Relaxed structures from a DFT study of As on N's site in InAl7N8 (Cm)

They can include metastable forms and reference structures, such as a clean host or a free molecule. Learned potentials proposed many of the starting structures, and made any amorphous part.

A periodic cell (Al28AsIn4N31, charge +4), relaxed in r2SCAN:
64
Lattice="-5.0701 6.3149 5.4776 5.0701 6.3149 -5.4776 -5.1002 6.3149 -5.4806" pbc="T T T"
In -0.058 12.638 -10.92
Al -0.012 10.816 -8.36
N -0.787 9.483 -7.381
Al -2.889 12.6 -7.35
Al -2.677 9.438 -7.263
Al 2.494 9.427 -7.331
Al -2.654 15.705 -7.294
N 2.131 9.466 -5.482
N -2.964 12.594 -5.505
Al -5.105 15.735 -5.46
Al -0.028 6.324 -5.408
N 1.91 6.287 -5.436
In 0.029 9.479 -5.448
In -5.121 12.602 -5.422
N -3.159 15.734 -5.449
N -3.289 9.423 -5.322
Al -2.523 7.766 -4.602
N -5.745 8.109 -4.626
N -0.697 7.787 -4.452
Al 2.566 7.88 -4.542
Al -2.513 11.044 -4.531
Al -2.554 14.174 -4.504
N -5.789 17.209 -4.526
N -5.677 10.823 -4.371
N -0.647 11.164 -4.435
N -5.732 14.303 -4.427
Al -4.554 9.096 -3.57
Al -0.074 4.744 -2.793
N 1.853 7.861 -2.753
N -3.243 4.718 -2.704
N 1.846 4.695 -2.71
N -3.33 7.847 -2.68
Al -0.061 7.872 -2.725
N -3.278 10.886 -2.72
Al -0.009 11.024 -2.671
Al -5.127 14.222 -2.684
N -3.231 14.168 -2.703
Al -5.145 11.222 -2.631
N -0.681 3.181 -1.97
As -5.193 7.261 -1.969
N -5.757 9.216 -1.996
N -0.709 6.289 -1.934
N -0.738 12.577 -1.94
N -0.605 9.424 -1.806
Al -7.65 12.603 -1.798
Al -2.607 12.603 -1.794
Al -2.575 6.229 -1.743
Al -2.477 9.453 -1.696
N -5.725 12.674 -1.75
Al -0.221 3.198 -0.241
N -8.103 12.565 0.004
N -3.024 6.266 0.138
In -5.082 9.45 0.067
N -2.989 9.424 0.065
Al -4.92 6.368 0.338
Al -7.641 11.018 0.922
Al -2.505 4.662 1.025
Al -2.499 7.892 1.039
Al -2.557 11.019 0.96
N -5.776 11.168 0.965
N -5.766 7.795 1.098
N -3.138 4.689 2.808
Al -5.122 7.847 2.805
N -3.207 7.852 2.822

A periodic cell (Al28AsIn4N31, charge +4, atomic moments summing to 1.3 μB), relaxed in r2SCAN:
64
Lattice="-5.0701 6.3149 5.4776 5.0701 6.3149 -5.4776 -5.1002 6.3149 -5.4806" pbc="T T T"
Al 0.079 10.743 -8.354
N -0.739 9.425 -7.427
Al -2.63 9.458 -7.325
Al -2.63 15.804 -7.324
As -1.15 12.631 -6.808
N -2.799 12.631 -5.686
In -5.084 6.317 -5.472
Al -0.036 6.316 -5.456
N 1.917 6.317 -5.458
Al -5.089 9.478 -5.48
N -3.156 9.48 -5.478
In 0.031 9.475 -5.488
N 2.123 9.476 -5.484
Al -5.089 15.785 -5.48
N -3.157 15.783 -5.477
Al -2.547 7.883 -4.587
Al 2.532 7.893 -4.56
N -0.697 7.795 -4.512
N -5.758 8.021 -4.492
Al -2.509 10.995 -4.523
Al -2.509 14.268 -4.523
N -5.758 17.242 -4.492
N -5.683 10.908 -4.447
N -0.635 11.138 -4.404
N -5.683 14.355 -4.448
Al -4.991 8.205 -2.876
Al -0.114 4.618 -2.809
N 1.806 4.668 -2.797
Al -0.114 8.016 -2.808
N 1.806 7.965 -2.796
N -3.154 4.731 -2.715
N -3.154 7.903 -2.715
N -3.171 11.05 -2.743
Al -5.07 11.082 -2.698
Al -5.07 14.181 -2.698
N -3.171 14.214 -2.743
Al -0.003 11.051 -2.631
N -0.485 6.316 -1.979
Al 1.59 6.316 -2.03
N -5.81 9.523 -1.949
N -0.701 12.631 -1.945
Al -2.499 3.123 -1.814
N -0.607 3.149 -1.797
Al -2.555 6.317 -1.836
Al -2.499 9.511 -1.814
N -0.607 9.485 -1.797
Al -7.581 12.632 -1.836
N -5.665 12.632 -1.822
Al -2.585 12.632 -1.825
In -5.04 9.474 -0.01
N -2.947 9.472 -0.007
N -8.063 12.632 -0.019
N -2.983 6.317 0.062
In -0.119 6.316 0.09
Al -4.759 6.316 0.598
Al -7.617 11.066 0.89
Al -2.539 11.056 0.918
Al -2.46 4.666 0.983
Al -2.46 7.967 0.983
N -5.767 11.154 0.966
N -5.705 7.81 1.074
N -3.17 4.766 2.746
N -3.17 7.867 2.745
Al -5.073 7.897 2.847

A periodic cell (Al28AsIn4N31, charge -2), relaxed in r2SCAN:
64
Lattice="-5.0701 6.3149 5.4776 5.0701 6.3149 -5.4776 -5.1002 6.3149 -5.4806" pbc="T T T"
Al 0.036 10.734 -8.381
N -0.736 9.354 -7.46
Al -2.61 9.487 -7.318
As -0.609 12.631 -7.318
Al -2.61 15.774 -7.318
Al -2.997 12.63 -7.176
N -3.115 9.503 -5.455
In 0.022 9.52 -5.518
N 2.123 9.515 -5.473
Al -5.066 9.591 -5.498
Al -5.066 15.67 -5.498
N -3.115 15.757 -5.455
In -5.073 6.315 -5.391
N -2.96 6.315 -5.442
Al 0.008 6.315 -5.435
N 1.964 6.315 -5.436
N -2.823 12.63 -5.257
N -5.746 8.108 -4.586
N -5.746 17.152 -4.587
N -0.611 7.813 -4.524
Al -2.474 7.904 -4.53
Al 2.542 7.929 -4.527
N -5.718 11.005 -4.462
N -5.718 14.255 -4.463
Al -2.49 11.058 -4.449
Al -2.491 14.202 -4.449
N -0.612 11.093 -4.329
Al -5.034 8.212 -2.903
N -3.192 4.576 -2.784
N 1.849 4.689 -2.775
N 1.849 7.941 -2.775
N -3.192 8.054 -2.784
Al -0.077 4.817 -2.709
Al -0.077 7.814 -2.709
N -3.161 11.048 -2.651
Al -5.068 11.117 -2.733
Al -5.068 14.143 -2.733
N -3.161 14.213 -2.651
Al 0.03 11.032 -2.623
N -1.117 6.316 -2.278
N -5.807 9.591 -1.982
Al -2.875 6.315 -1.898
N -0.659 12.63 -1.902
Al -2.468 3.146 -1.807
N -0.573 3.188 -1.806
N -0.573 9.443 -1.806
Al -2.468 9.484 -1.807
Al -7.563 12.63 -1.791
N -5.647 12.63 -1.79
Al -2.549 12.63 -1.795
In 0.007 6.314 -0.234
In -5.048 9.425 -0.04
N -2.947 9.431 0.005
N -3.129 6.315 0.105
Al -5.035 6.315 0.359
Al -7.545 11.042 0.948
Al -2.484 4.748 0.982
Al -2.484 7.882 0.982
Al -2.528 11.016 0.951
N -5.682 11.133 0.954
N -5.682 7.853 1.149
N -3.143 4.768 2.8
N -3.143 7.863 2.8
Al -5.04 7.913 2.855

A periodic cell (Al28AsIn4N31, charge +1, atomic moments summing to 0.7 μB), relaxed in r2SCAN:
64
Lattice="-5.0701 6.3149 5.4776 5.0701 6.3149 -5.4776 -5.1002 6.3149 -5.4806" pbc="T T T"
Al 0.045 10.727 -8.362
N -0.752 9.369 -7.445
Al -2.931 12.634 -7.383
Al -2.631 9.47 -7.319
Al -2.632 15.798 -7.318
As -0.577 12.632 -7.227
N -2.992 6.319 -5.473
Al -0.033 6.319 -5.458
N 1.92 6.319 -5.451
N -3.16 9.494 -5.468
In -0.015 9.523 -5.499
N 2.092 9.496 -5.478
N -3.018 12.634 -5.499
N -3.16 15.773 -5.466
In -5.096 6.319 -5.423
Al -2.528 7.903 -4.573
N -0.672 7.8 -4.517
Al 2.515 7.913 -4.547
N -5.772 8.074 -4.542
N -5.72 10.941 -4.455
Al -2.548 11.06 -4.52
Al -2.547 14.206 -4.519
N -5.719 14.327 -4.456
N -5.772 17.194 -4.541
N -0.677 11.138 -4.363
Al -5.025 8.225 -2.884
Al -0.091 4.724 -2.776
N 1.813 4.707 -2.763
Al -0.091 7.914 -2.776
N 1.813 7.931 -2.763
N -3.151 4.685 -2.75
N -3.152 7.953 -2.75
Al -5.091 11.104 -2.712
N -3.186 11.051 -2.71
Al -5.09 14.163 -2.712
N -3.186 14.216 -2.709
Al -0.019 11.05 -2.643
N -0.719 6.319 -1.997
N -5.823 9.582 -1.967
N -0.7 12.633 -1.912
Al -2.495 3.137 -1.815
N -0.597 3.182 -1.808
Al -2.635 6.319 -1.832
Al -2.496 9.501 -1.815
N -0.598 9.455 -1.808
Al -7.6 12.634 -1.823
N -5.681 12.634 -1.813
Al -2.584 12.633 -1.815
Al -0.003 3.206 -0.012
In -0.075 6.318 -0.011
In -5.085 9.429 -0.021
Al -0.002 9.433 -0.012
N -2.979 9.456 0
N -3.048 6.319 0.098
Al -4.932 6.318 0.412
Al -2.554 11.04 0.93
Al -7.598 11.05 0.905
Al -2.495 4.71 0.986
Al -2.494 7.929 0.987
N -5.742 11.152 0.961
N -5.746 7.814 1.115
N -3.182 4.761 2.771
Al -5.089 7.902 2.835
N -3.182 7.877 2.771

A periodic cell (Al28AsIn4N31, charge +3, atomic moments summing to 0.6 μB), relaxed in r2SCAN:
64
Lattice="-5.0701 6.3149 5.4776 5.0701 6.3149 -5.4776 -5.1002 6.3149 -5.4806" pbc="T T T"
Al 0.068 10.756 -8.353
N -0.73 9.421 -7.425
Al -2.623 9.463 -7.322
Al -2.623 15.798 -7.322
As -1.001 12.63 -6.905
N -2.738 12.63 -5.693
In -5.085 6.316 -5.451
N 1.927 6.315 -5.451
Al -5.082 9.495 -5.476
N -3.147 9.488 -5.471
In 0.032 9.488 -5.474
N 2.128 9.49 -5.484
Al -5.082 15.766 -5.476
N -3.148 15.772 -5.471
Al -0.029 6.316 -5.448
Al -2.539 7.885 -4.581
Al 2.536 7.908 -4.562
N -0.692 7.793 -4.512
N -5.753 8.037 -4.504
Al -2.47 11.002 -4.518
Al -2.47 14.259 -4.519
N -5.753 17.223 -4.504
N -5.677 10.929 -4.448
N -5.676 14.331 -4.448
N -0.615 11.117 -4.349
Al -5.003 8.19 -2.875
Al -0.1 4.638 -2.8
N 1.795 4.649 -2.811
Al -0.1 7.992 -2.8
N 1.795 7.982 -2.811
N -3.157 4.731 -2.716
N -3.157 7.9 -2.716
N -3.162 11.049 -2.737
Al -5.061 11.085 -2.7
Al -5.061 14.175 -2.7
N -3.162 14.211 -2.737
Al 0.013 11.047 -2.618
Al 1.777 6.315 -2.06
N -0.523 6.316 -1.983
N -5.801 9.524 -1.947
N -0.688 12.63 -1.923
Al -2.488 3.13 -1.812
N -0.597 3.159 -1.786
Al -2.551 6.315 -1.818
Al -2.488 9.501 -1.812
N -0.597 9.472 -1.786
Al -7.573 12.63 -1.823
N -5.655 12.63 -1.811
Al -2.569 12.63 -1.82
In -5.04 9.457 0.004
N -2.942 9.455 -0.006
N -8.06 12.63 -0.006
N -2.995 6.316 0.078
In -0.05 6.315 0.054
Al -4.83 6.315 0.512
Al -2.534 11.038 0.916
Al -7.609 11.06 0.897
Al -2.463 4.693 0.989
Al -2.462 7.938 0.99
N -5.762 11.153 0.966
N -5.685 7.828 1.128
N -3.149 4.763 2.767
N -3.149 7.868 2.768
Al -5.057 7.898 2.859

A periodic cell (Al28AsIn4N31, charge +6), relaxed in r2SCAN:
64
Lattice="-5.0701 6.3149 5.4776 5.0701 6.3149 -5.4776 -5.1002 6.3149 -5.4806" pbc="T T T"
Al 0.075 10.734 -8.412
N -0.775 9.448 -7.462
Al -2.659 9.462 -7.368
Al -2.658 15.801 -7.367
As -0.949 12.632 -5.802
N -2.856 12.631 -5.565
Al -0.031 6.317 -5.47
N -3.172 9.439 -5.523
In 0.015 9.49 -5.53
N 2.105 9.452 -5.509
N -3.172 15.824 -5.522
Al -2.539 7.868 -4.594
Al 2.521 7.869 -4.58
N -0.688 7.813 -4.537
N -5.77 7.995 -4.536
N -5.622 10.875 -4.465
Al -2.682 10.951 -4.519
N -0.666 11.278 -4.54
Al -2.682 14.311 -4.52
N -5.622 14.388 -4.464
N -5.77 17.268 -4.536
Al -4.995 8.215 -2.935
Al -0.076 4.686 -2.827
N 1.841 4.692 -2.793
Al -0.076 7.948 -2.827
N 1.841 7.941 -2.793
N -3.186 4.746 -2.736
N -3.186 7.887 -2.736
N -3.172 11.021 -2.73
Al -5.078 11.069 -2.701
Al -5.078 14.194 -2.701
N -3.172 14.243 -2.73
Al -0.175 10.976 -2.646
N -0.517 6.317 -1.995
Al 1.818 6.317 -1.969
N -5.845 9.5 -1.985
N -0.706 12.631 -2.04
Al -2.532 3.172 -1.831
N -0.636 3.2 -1.835
Al -2.574 6.317 -1.839
N -0.636 9.433 -1.835
Al -2.532 9.462 -1.832
Al -7.559 12.632 -1.826
N -5.676 12.631 -1.849
Al -2.622 12.632 -1.847
In -5.055 9.458 -0.053
N -8.058 12.632 -0.051
Al 0.006 3.131 -0.039
N -2.965 9.497 -0.032
Al 0.006 9.503 -0.039
N -3.158 12.632 -0.018
N -2.875 6.317 0.083
In -0.173 6.317 0.052
Al -2.369 4.597 0.885
N -5.735 7.67 0.938
Al -2.369 8.036 0.885
Al -7.609 11.08 0.883
N -5.758 11.135 0.941
Al -2.549 11.079 0.898
Al -4.112 6.317 1.467
N -3.289 4.854 2.6
N -3.289 7.78 2.6
Al -5.245 7.972 2.832
In -5.047 6.317 5.432

A periodic cell (Al28AsIn4N31, charge +5, atomic moments summing to 0.6 μB), relaxed in r2SCAN:
64
Lattice="-5.0701 6.3149 5.4776 5.0701 6.3149 -5.4776 -5.1002 6.3149 -5.4806" pbc="T T T"
Al 0.011 10.742 -8.373
N -0.757 9.444 -7.375
Al 2.446 9.41 -7.437
Al -2.928 12.575 -7.308
Al -2.66 15.733 -7.264
Al -2.674 9.428 -7.216
In -5.103 6.324 -5.457
In 0.057 9.448 -5.454
N 2.246 9.444 -5.483
N -2.952 12.584 -5.486
Al -5.121 15.727 -5.453
Al -0.008 6.281 -5.4
N 1.922 6.263 -5.433
In -5.108 12.57 -5.406
N -3.174 15.739 -5.434
N -3.063 9.418 -5.298
Al -2.417 7.757 -4.599
Al 2.509 7.796 -4.47
Al -2.419 11.065 -4.543
Al -2.566 14.17 -4.519
N -5.785 17.224 -4.512
N -0.594 7.756 -4.437
N -5.719 8.063 -4.444
N -5.713 10.824 -4.371
N -0.565 11.152 -4.439
N -5.747 14.282 -4.434
Al -4.295 9.323 -3.864
N -3.293 10.873 -2.77
N -3.25 4.725 -2.715
Al -0.078 4.715 -2.747
N 1.852 4.68 -2.691
N -3.308 7.907 -2.727
Al -0.048 7.861 -2.69
N 1.876 7.853 -2.696
Al -0.004 11.029 -2.651
N -3.25 14.141 -2.725
Al -5.143 14.17 -2.692
Al -5.213 11.13 -2.579
As -5.205 7.535 -2.27
N -5.764 9.333 -1.973
N -0.72 3.144 -1.938
N -0.713 6.281 -1.917
N -0.754 12.582 -1.933
Al -2.587 6.25 -1.773
N -0.603 9.427 -1.804
Al -7.642 12.619 -1.783
Al -2.629 12.585 -1.808
Al -2.48 9.46 -1.712
N -5.722 12.64 -1.736
Al -0.878 3.159 -0.148
N -8.083 12.58 0.02
N -3.077 6.294 0.088
In -5.071 9.449 0.079
N -2.983 9.431 0.054
Al -4.941 6.369 0.322
Al -7.635 11.02 0.919
Al -2.511 7.904 1.034
Al -2.552 11.003 0.976
N -5.773 11.149 1.001
Al -2.571 4.738 1.06
N -5.772 7.784 1.076
N -3.15 4.708 2.831
Al -5.119 7.845 2.807
N -3.206 7.856 2.824

A periodic cell (Al28AsIn4N31), relaxed in r2SCAN:
64
Lattice="-5.0701 6.3149 5.4776 5.0701 6.3149 -5.4776 -5.1002 6.3149 -5.4806" pbc="T T T"
Al -0.028 11.052 -8.213
N -0.729 9.469 -7.498
Al -2.591 9.487 -7.359
Al -2.51 12.649 -7.296
Al -2.622 15.772 -7.294
N -0.581 12.593 -7.198
N -3.081 9.533 -5.497
In -0.105 9.506 -5.533
N 1.996 9.495 -5.495
N -2.967 12.647 -5.461
In -5.066 12.677 -5.489
Al -0.02 12.613 -5.381
Al -5.118 15.755 -5.431
N -3.169 15.784 -5.437
N -0.665 7.795 -4.471
Al -2.588 7.899 -4.522
Al 2.147 7.862 -4.542
As -5.77 7.951 -4.486
N -5.746 10.993 -4.496
Al -2.524 11.085 -4.511
N -0.668 11.155 -4.45
Al -2.529 14.215 -4.515
N -5.761 14.311 -4.466
N -5.759 17.2 -4.469
Al -0.001 4.798 -2.755
N -3.192 4.732 -2.717
N 1.913 4.781 -2.725
Al -0.087 7.887 -2.693
N 1.805 7.875 -2.661
Al -5.101 11.016 -2.739
N -3.192 11.022 -2.723
Al -0.005 11.04 -2.748
Al -5.086 14.222 -2.742
N -3.176 14.231 -2.713
N -3.099 7.915 -2.644
Al -4.972 7.889 -2.432
N -0.737 12.596 -2.031
N -0.577 3.217 -1.886
N -0.718 6.307 -1.946
N -5.791 9.487 -1.882
Al -7.559 12.627 -1.87
N -5.667 12.631 -1.868
Al -2.512 3.167 -1.82
Al -2.58 6.291 -1.798
Al -2.481 9.5 -1.798
N -0.581 9.49 -1.796
Al -2.625 12.624 -1.827
In 0.151 12.376 -0.174
Al 0.116 3.378 -0.128
N -3.149 6.313 0.044
N -2.956 9.475 0.023
N -7.94 12.604 -0.025
Al -5.205 12.611 -0.007
N -3.277 12.576 -0.015
In -5.053 9.503 0.064
Al -2.534 4.716 0.94
Al -2.53 11.072 0.94
N -5.727 7.79 1.022
Al -2.532 7.891 0.958
Al -7.6 11.035 0.968
N -5.752 11.174 1.023
N -3.157 4.738 2.759
Al -5.095 7.881 2.769
N -3.178 7.879 2.767

A periodic cell (Al28AsIn4N31, charge +2), relaxed in r2SCAN:
64
Lattice="-5.0701 6.3149 5.4776 5.0701 6.3149 -5.4776 -5.1002 6.3149 -5.4806" pbc="T T T"
Al -0.009 11.054 -8.212
N -0.71 9.456 -7.555
Al -2.549 9.458 -7.428
Al -2.536 12.621 -7.281
N -0.592 12.584 -7.216
Al -2.636 15.752 -7.249
In -0.176 9.537 -5.571
N -2.922 6.328 -5.476
N -2.987 9.486 -5.515
N 1.924 9.473 -5.525
In -5.107 12.58 -5.448
N -3.015 12.594 -5.441
Al -0.017 12.594 -5.383
Al -5.117 15.789 -5.429
N -3.189 15.778 -5.416
N -0.548 7.778 -4.46
Al -2.486 7.879 -4.497
Al 1.925 7.871 -4.519
N -5.771 10.587 -4.468
Al -2.512 11.071 -4.481
Al -2.557 14.194 -4.518
N -5.753 14.278 -4.478
N -5.747 17.333 -4.478
As -5.947 8.348 -4.358
N -0.661 11.163 -4.412
Al -0.014 4.797 -2.788
Al -5.07 14.193 -2.751
N -3.189 4.721 -2.716
N 1.899 4.756 -2.724
N -3.083 7.893 -2.652
Al -5.084 10.947 -2.667
N -3.193 11 -2.708
Al -0.003 11.034 -2.697
N -3.176 14.201 -2.716
Al -0.089 7.874 -2.623
N 1.791 7.852 -2.614
Al -4.941 7.879 -2.375
N -0.586 3.185 -1.955
N -0.729 12.616 -1.974
N -0.719 6.266 -1.908
Al -7.582 12.611 -1.864
N -5.681 12.595 -1.892
Al -2.535 3.144 -1.837
Al -2.577 6.256 -1.792
N -5.793 9.455 -1.817
Al -2.476 9.486 -1.777
N -0.589 9.486 -1.773
Al -2.621 12.616 -1.825
Al 0.295 3.311 -0.351
In -10.074 12.615 -0.1
N -2.942 9.463 0.045
Al -5.181 12.578 -0.035
N -3.247 12.575 -0.009
N -3.126 6.272 0.055
In -5.045 9.488 0.12
Al -2.536 11.077 0.944
Al -2.629 4.644 0.95
N -5.751 7.755 0.995
Al -2.53 7.865 0.955
Al -7.635 11.034 0.966
N -5.781 11.184 1.001
Al -5.102 7.849 2.717
N -3.157 4.712 2.778
N -3.186 7.855 2.754

A periodic cell (Al28AsIn4N31, charge +2, atomic moments summing to 1.4 μB), relaxed in r2SCAN:
64
Lattice="-5.0701 6.3149 5.4776 5.0701 6.3149 -5.4776 -5.1002 6.3149 -5.4806" pbc="T T T"
Al -0.019 11.032 -8.212
N -0.715 9.452 -7.506
Al -2.58 9.461 -7.379
Al -2.527 12.618 -7.276
Al -2.647 15.753 -7.275
N -0.586 12.571 -7.212
Al -4.903 9.696 -5.678
In -0.118 9.553 -5.559
N -2.882 6.317 -5.472
N 2.043 9.433 -5.461
N -3.039 9.49 -5.485
In -5.074 12.662 -5.48
N -2.977 12.615 -5.446
Al -0.016 12.606 -5.373
Al -5.116 15.775 -5.43
N -3.174 15.78 -5.428
N -0.504 7.783 -4.469
Al 1.779 7.8 -4.473
Al -2.48 7.892 -4.519
As -6.034 8.116 -4.463
N -5.729 10.916 -4.504
Al -2.519 11.076 -4.49
Al -2.541 14.198 -4.513
N -5.759 14.315 -4.466
N -5.751 17.271 -4.473
N -0.655 11.156 -4.42
Al -0.006 4.784 -2.769
N -3.193 4.7 -2.701
N 1.908 4.758 -2.722
N -3.115 7.889 -2.694
Al -5.086 11.001 -2.739
N -3.188 11.01 -2.713
Al 0 11.037 -2.707
Al -5.076 14.199 -2.743
N -3.173 14.205 -2.706
N 1.766 7.847 -2.591
Al -0.113 7.878 -2.609
Al -4.959 7.843 -2.389
N -0.722 12.614 -1.977
N -0.564 3.192 -1.896
N -0.737 6.279 -1.936
N -5.796 9.442 -1.932
Al -7.571 12.615 -1.87
N -5.678 12.603 -1.878
Al -2.495 3.131 -1.834
Al -2.588 6.251 -1.794
Al -2.494 9.495 -1.793
N -0.603 9.489 -1.78
Al -2.62 12.612 -1.819
In -10.028 12.501 -0.116
N -3.147 6.285 0.045
N -2.965 9.452 0.022
Al -5.208 12.55 -0.046
N -3.272 12.542 -0.011
In -5.065 9.478 0.056
Al -2.539 11.051 0.943
Al -2.533 4.705 0.965
N -5.736 7.773 1.013
Al -2.532 7.873 0.957
Al -7.619 11.017 0.979
N -5.77 11.153 1.006
Al -5.085 7.87 2.746
N -3.156 4.72 2.775
N -3.175 7.86 2.762

A periodic cell (Al28AsIn4N31, charge +4), relaxed in r2SCAN:
64
Lattice="-5.0701 6.3149 5.4776 5.0701 6.3149 -5.4776 -5.1002 6.3149 -5.4806" pbc="T T T"
Al 0.005 11.02 -8.237
N -0.691 9.445 -7.542
Al -2.537 9.442 -7.437
Al -2.537 12.585 -7.292
N -0.587 12.57 -7.255
Al -2.738 15.739 -7.265
Al -4.759 9.659 -5.786
In -0.158 9.588 -5.585
N -2.935 6.346 -5.465
N 2.013 9.442 -5.501
N -2.954 9.474 -5.495
In -5.071 12.654 -5.491
In -5.071 6.48 -5.422
N -2.988 12.584 -5.45
Al -0.025 12.611 -5.389
Al -5.108 15.82 -5.426
N -3.166 15.774 -5.438
N -0.438 7.777 -4.479
Al 1.638 7.825 -4.501
Al -2.415 7.87 -4.531
N -5.746 10.7 -4.497
Al -2.481 11.08 -4.476
Al -2.553 14.192 -4.521
N -5.749 14.304 -4.481
N -5.733 17.352 -4.493
N -0.623 11.179 -4.39
As -6.323 8.887 -4.031
Al 0.001 4.754 -2.799
Al -5.06 14.187 -2.753
N -3.174 4.697 -2.723
N 1.908 4.73 -2.736
N -3.016 7.88 -2.703
Al -5.02 11.035 -2.707
N -3.155 11.021 -2.707
N -3.167 14.193 -2.722
N 1.767 7.807 -2.602
Al -0.123 7.862 -2.588
Al 0.004 11.071 -2.647
Al -4.797 7.757 -2.352
N -5.765 9.351 -2.086
Al -2.508 3.122 -1.858
N -0.561 3.156 -1.89
N -0.707 6.232 -1.93
Al -7.603 12.619 -1.854
N -5.686 12.581 -1.886
N -0.69 12.655 -1.894
Al -2.543 6.214 -1.808
Al -2.449 9.505 -1.792
N -0.569 9.488 -1.774
Al -2.582 12.639 -1.807
Al -5.173 12.531 -0.067
N -3.146 6.305 0.013
N -2.958 9.466 0.006
N -3.224 12.582 -0.001
In -5.052 9.458 0.052
Al -2.685 4.741 0.943
Al -2.524 7.881 0.942
Al -7.648 11.035 0.947
Al -2.522 11.071 0.934
N -5.746 7.769 0.989
N -5.777 11.141 0.963
Al -5.074 7.852 2.726
N -3.168 7.854 2.736
N -3.15 4.719 2.778

A periodic cell (Al28AsIn4N31, charge -2), relaxed in r2SCAN:
64
Lattice="-5.0701 6.3149 5.4776 5.0701 6.3149 -5.4776 -5.1002 6.3149 -5.4806" pbc="T T T"
Al -0.077 11.035 -8.198
N -0.737 9.443 -7.433
Al -2.601 9.473 -7.335
Al -2.513 12.626 -7.268
Al -2.616 15.759 -7.3
N -0.588 12.582 -7.163
In -4.855 18.467 -5.732
Al -4.98 9.626 -5.593
Al -0.371 6.321 -5.469
N -2.446 6.415 -5.487
N -3.068 9.54 -5.469
In -0.05 9.54 -5.497
N 2.047 9.463 -5.502
In -5.069 12.677 -5.471
N -2.967 12.623 -5.435
Al -0.005 12.608 -5.353
N -3.107 15.713 -5.438
Al -5.1 15.864 -5.424
As -5.719 7.742 -4.602
Al 2.137 7.805 -4.551
Al -2.502 7.947 -4.49
N -5.728 10.948 -4.527
Al -2.504 11.081 -4.474
Al -2.515 14.185 -4.493
N -5.762 14.341 -4.492
N -0.569 7.879 -4.392
N -0.643 11.164 -4.394
N -5.947 17.14 -4.337
Al -5.111 10.999 -2.764
Al -5.114 14.227 -2.757
N -3.222 4.73 -2.722
Al -0.03 4.777 -2.73
N 1.861 4.77 -2.666
N -3.216 10.993 -2.714
N -3.221 14.246 -2.72
N 1.842 7.849 -2.648
N -3.112 7.906 -2.643
Al -0.051 7.894 -2.646
Al 0.008 11.079 -2.628
Al -4.992 7.858 -2.482
N -0.891 12.651 -2.079
N -5.661 12.612 -1.956
N -0.597 3.203 -1.87
N -0.726 6.306 -1.933
N -5.795 9.457 -1.936
Al -7.579 12.61 -1.865
Al -2.525 3.157 -1.838
Al -2.593 6.288 -1.807
Al -2.497 9.484 -1.783
N -0.616 9.454 -1.782
Al -2.708 12.624 -1.804
N -3.133 6.299 0.044
In -5.105 9.488 0.03
N -3.017 9.459 0.017
N -3.4 12.554 -0.009
Al -2.506 4.688 0.923
Al -7.652 11.064 0.915
N -5.715 7.78 1.023
Al -2.536 7.906 0.955
Al -2.635 11.066 0.963
N -5.77 11.115 1.063
N -3.111 4.703 2.704
Al -5.133 7.864 2.788
N -3.199 7.876 2.763

A periodic cell (Al28AsIn4N31, charge -1, atomic moments summing to 0.6 μB), relaxed in r2SCAN:
64
Lattice="-5.0701 6.3149 5.4776 5.0701 6.3149 -5.4776 -5.1002 6.3149 -5.4806" pbc="T T T"
Al -0.052 11.037 -8.186
N -0.735 9.45 -7.447
Al -2.598 9.477 -7.337
Al -2.514 12.634 -7.278
Al -2.628 15.767 -7.295
N -0.59 12.581 -7.17
Al -4.988 9.653 -5.596
N -2.726 6.33 -5.48
N -3.079 9.533 -5.477
In -0.079 9.507 -5.496
N 2.022 9.472 -5.49
In -5.07 12.675 -5.48
N -2.97 12.632 -5.443
Al -0.016 12.605 -5.357
Al -5.116 15.816 -5.439
N -3.14 15.752 -5.429
As -5.718 7.796 -4.571
Al 2.171 7.828 -4.543
Al -2.572 7.91 -4.503
N -5.739 10.966 -4.51
Al -2.514 11.078 -4.486
Al -2.527 14.198 -4.499
N -5.761 14.327 -4.478
N -0.648 7.81 -4.441
N -0.654 11.151 -4.409
N -5.851 17.165 -4.378
Al -5.113 11.002 -2.751
N -3.206 4.725 -2.71
Al -0.014 4.782 -2.739
N 1.887 4.771 -2.692
Al -0.077 7.875 -2.683
N 1.82 7.859 -2.657
N -3.212 11.005 -2.713
Al -0.002 11.056 -2.663
Al -5.106 14.226 -2.746
N -3.207 14.237 -2.713
N -3.119 7.902 -2.637
Al -4.995 7.863 -2.46
N -0.832 12.642 -2.074
N -0.591 3.211 -1.877
N -0.725 6.298 -1.939
N -5.801 9.465 -1.913
Al -7.567 12.615 -1.865
N -5.668 12.619 -1.897
Al -2.521 3.155 -1.821
Al -2.591 6.287 -1.796
N -0.614 9.444 -1.803
Al -2.498 9.482 -1.792
Al -2.67 12.624 -1.816
In 0.209 12.217 -0.238
N -3.142 6.303 0.049
In -5.076 9.488 0.039
N -2.985 9.467 0.024
Al -5.293 12.612 0
N -3.334 12.562 -0.007
Al -2.522 4.699 0.934
N -5.724 7.787 1.021
Al -2.534 7.896 0.959
Al -7.608 11.033 0.965
N -5.753 11.143 1.041
Al -2.577 11.066 0.958
N -3.13 4.722 2.729
Al -5.116 7.878 2.777
N -3.188 7.875 2.77
